Relaxed point defects in Sr8Ga16S31 (P1)

Each is one defect in a periodic cell, named by the atoms that it adds and removes. Nearby atoms may have rearranged, and its site needn't be the most stable one. Unless it was free, the lattice is the bulk crystal's, which may come from another functional.

One S vacancy (Ga64S123Sr32, charge +1, atomic moments summing to 0.5 μB), relaxed in r2SCAN:
219
Lattice="14.9615 5.2655 10.5068 14.9708 5.2574 -10.5075 -2.6831 15.7883 -10.5067" pbc="T T T"
Ga 12.191 18.125 -18.361
Ga 8.706 19.672 -18.358
S 10.923 20.045 -18.385
S 7.731 18.495 -16.647
S 13.681 18.472 -16.645
Sr 12.279 21.01 -15.763
Sr 18.206 21.154 -15.772
Sr 9.127 15.821 -15.745
Sr 15.113 15.805 -15.746
S 12.117 15.841 -14.843
S 15.215 21.115 -14.846
Ga 9.586 12.031 -13.128
Ga 15.537 12.026 -13.101
S 11.876 12.265 -13.115
S 8.894 14.169 -13.114
S 14.843 14.164 -13.087
Ga 6.603 14.42 -13.085
Ga 12.562 14.402 -13.111
Ga 11.702 17.318 -13.132
Ga 17.654 17.337 -13.091
Ga 5.761 17.353 -13.11
S 15.364 17.543 -13.128
S 3.474 17.559 -13.132
S 9.414 17.559 -13.094
S 12.385 19.459 -13.133
Ga 8.738 19.698 -13.141
Ga 14.678 19.678 -13.118
Ga 21.672 22.561 -13.104
S 18.012 22.797 -13.117
S 18.325 19.476 -13.04
S 9.052 10.594 -11.409
S 14.982 10.582 -11.356
S 0.254 15.88 -11.395
S 6.221 15.919 -11.364
S 12.14 15.88 -11.401
S 18.117 15.892 -11.358
S 15.185 21.131 -11.415
S 21.124 21.123 -11.367
Sr 6.066 10.58 -10.46
Sr 17.964 10.594 -10.464
Sr 11.992 10.709 -10.471
Sr 9.2 15.792 -10.514
Sr 21.101 15.771 -10.503
Sr 3.232 15.892 -10.495
Sr 15.13 15.891 -10.497
Sr 24.094 21.108 -10.46
Sr 18.147 21.204 -10.462
S 4.63 13.231 -9.583
S 10.583 13.227 -9.583
S 16.522 13.223 -9.573
S 13.676 18.517 -9.617
S 22.678 23.771 -9.562
Ga 14.702 8.292 -8.176
S 10.395 16.974 -7.975
S 22.3 16.965 -7.972
Ga 8.918 18.804 -7.951
S 10.63 6.062 -7.873
S 16.112 6.461 -7.909
Ga 6.487 6.845 -7.908
Ga 18.358 6.848 -7.886
S 4.448 9.881 -7.877
S 1.461 11.676 -7.851
Ga 3.675 12.041 -7.866
Ga 15.556 12.063 -7.851
Ga 9.096 12.914 -7.853
Ga 21.004 12.885 -7.851
Ga 0.187 13.572 -7.86
Ga 12.068 13.611 -7.865
Ga 5.607 14.437 -7.885
Ga 17.516 14.435 -7.882
S 7.822 14.807 -7.898
S 19.73 14.79 -7.892
S 1.645 15.272 -7.881
S 13.566 15.272 -7.894
S 4.829 16.596 -7.914
S 16.737 16.592 -7.92
Ga 12.612 17.381 -7.923
Ga 24.519 17.36 -7.915
Ga 6.471 18.22 -7.926
Ga 18.38 18.215 -7.929
Ga 20.826 18.796 -7.944
Ga 14.698 19.638 -7.891
S 16.914 20.045 -7.921
S 10.577 20.416 -7.902
S 22.481 20.409 -7.88
Ga 21.708 22.566 -7.858
Ga 8.575 9.098 -7.841
S 10.823 9.484 -7.803
S 16.31 9.885 -7.819
S 7.64 11.209 -7.837
S 19.499 11.216 -7.842
S 13.338 11.693 -7.827
S 25.647 21.735 -7.845
S 19.493 22.214 -7.846
Ga 12.237 7.657 -7.525
S 7.502 7.958 -6.159
S 19.389 7.967 -6.166
S 4.652 13.249 -6.159
S 16.55 13.252 -6.151
S 13.639 18.496 -6.188
S 25.543 18.481 -6.182
S 22.491 13.247 -6.14
S 10.582 13.313 -6.141
S 1.563 7.95 -5.951
S 7.696 18.503 -5.953
S 19.6 18.487 -5.951
Sr 8.965 5.347 -5.262
Sr 3.015 5.376 -5.285
Sr 9.147 15.944 -5.275
Sr 15.132 15.913 -5.273
Sr 21.055 15.912 -5.283
Sr 27.025 15.886 -5.271
Sr 6.043 10.586 -5.236
Sr 17.959 10.597 -5.221
Sr 23.923 10.575 -5.247
Sr 11.942 10.788 -5.198
Sr 18.171 21.094 -5.246
S 11.963 5.357 -4.357
S 14.946 10.576 -4.356
S 5.991 5.349 -4.34
S 3.109 10.628 -4.296
S 9.018 10.617 -4.337
S 20.935 10.591 -4.332
S 6.179 15.843 -4.296
S 18.08 15.842 -4.305
S 12.134 15.877 -4.339
S 24.031 15.867 -4.336
S 15.181 21.118 -4.329
S 21.146 21.153 -4.302
S 14.743 7.01 -2.684
S 11.773 8.929 -2.687
S 3.157 3.686 -2.634
S 9.137 3.704 -2.56
Ga -0.495 3.888 -2.579
Ga 5.442 3.901 -2.632
Ga 6.515 6.771 -2.62
Ga 12.46 6.791 -2.62
Ga 18.412 6.768 -2.629
S 2.853 7.006 -2.567
S 8.808 7.014 -2.615
S 5.823 8.908 -2.613
S 17.711 8.905 -2.625
S 23.663 8.911 -2.589
Ga 15.429 9.149 -2.612
Ga 21.38 9.149 -2.604
Ga 3.534 9.151 -2.585
Ga 9.481 9.154 -2.629
Ga 8.612 12.085 -2.605
Ga 14.552 12.065 -2.636
Ga 20.518 12.073 -2.62
Ga 26.469 12.082 -2.582
S 12.269 12.315 -2.599
S 18.222 12.278 -2.565
S 24.181 12.288 -2.618
S 9.288 14.226 -2.635
S 15.245 14.196 -2.572
S 21.193 14.214 -2.632
Ga 5.641 14.427 -2.584
Ga 17.534 14.417 -2.605
Ga 23.48 14.424 -2.623
Ga 11.571 14.458 -2.617
Ga 12.665 17.3 -2.622
Ga 18.608 17.296 -2.598
S 8.988 17.544 -2.563
S 14.95 17.532 -2.604
S 20.893 17.538 -2.565
S 11.96 19.433 -2.634
S 17.918 19.437 -2.589
Ga 9.669 19.687 -2.591
Ga 15.638 19.673 -2.607
S 6.325 12.287 -2.546
S 27.151 14.217 -2.518
S 5.978 5.33 -0.909
S 11.92 5.349 -0.906
S 9.08 10.614 -0.903
S 15.033 10.633 -0.898
S 20.967 10.628 -0.891
S 18.048 15.845 -0.873
S 12.115 15.876 -0.9
S 26.949 10.64 -0.847
Sr 14.889 5.333 0.026
Sr 8.926 5.418 0.036
Sr 18.029 10.513 -0.004
Sr 12.049 10.618 0.003
Sr 23.952 10.619 0.005
Sr 15.076 15.916 0.034
Sr 12.291 20.974 -0.03
S 4.424 2.723 0.913
S 7.505 7.956 0.917
S 13.455 7.97 0.899
S 19.416 7.961 0.917
S 10.604 13.247 0.896
S 22.544 13.252 0.921
S 13.658 18.465 0.923
S 19.231 11.707 2.531
Ga 5.468 3.849 2.626
S 7.685 4.259 2.584
S 16.438 5.958 2.648
S 10.271 6.422 2.643
Ga 12.486 6.787 2.62
Ga 8.991 8.325 2.644
Ga 14.442 9.172 2.603
S 16.658 9.531 2.6
S 10.491 9.995 2.612
S 22.393 10.002 2.615
S 13.663 11.329 2.572
Ga 15.306 12.95 2.575
Ga 17.754 13.532 2.566
Ga 11.624 14.368 2.622
S 13.84 14.782 2.589
Ga 17.938 7.628 2.65
Ga 20.895 8.327 2.651
S 13.474 7.988 4.325
S 19.419 7.988 4.367
Sr 14.878 5.328 5.256
S 11.931 5.378 6.21
S 15.003 10.572 6.218
Ga 17.447 6.808 7.893
S 15.155 7.015 7.961
